Relaxed surfaces of MgRbAs (P4/nmm)

Miller indices refer to the conventional cell with roughly a = 4.5 Å, c = 8.0 Å. A slab's termination, or an adsorbate's site, needn't be the most stable one. Unless it was free, the lattice is the bulk crystal's, which may come from another functional.

A (001) slab (4 As, 4 Mg and 4 Rb atoms), relaxed in r2SCAN+rVV10:
12
Lattice="4.5082 0 0 0 4.5082 0 0 0 29.4085" pbc="T T F"
Rb 3.381 3.381 7.683
As 1.127 1.127 9.146
Mg 3.381 1.127 10.628
Mg 1.127 3.381 10.628
As 3.381 3.381 12.116
Rb 1.127 1.127 13.562
Rb 3.381 3.381 15.847
As 1.127 1.127 17.293
Mg 3.381 1.127 18.781
Mg 1.127 3.381 18.781
As 3.381 3.381 20.262
Rb 1.127 1.127 21.725

A (001) slab (6 As, 6 Mg and 6 Rb atoms), relaxed in r2SCAN+rVV10 with the first 6 atoms held:
18
Lattice="4.5082 0 0 0 4.5082 0 0 0 37.2475" pbc="T T F"
Rb 3.381 3.381 15.789
As 1.127 1.127 17.172
Mg 3.381 1.127 18.624
Mg 1.127 3.381 18.624
As 3.381 3.381 20.075
Rb 1.127 1.127 21.459
Rb 3.381 3.381 7.602
As 1.127 1.127 9.067
Mg 3.381 1.127 10.552
Mg 1.127 3.381 10.552
As 3.381 3.381 12.043
Rb 1.127 1.127 13.485
Rb 3.381 3.381 23.762
As 1.127 1.127 25.205
Mg 3.381 1.127 26.695
Mg 1.127 3.381 26.695
As 3.381 3.381 28.181
Rb 1.127 1.127 29.645
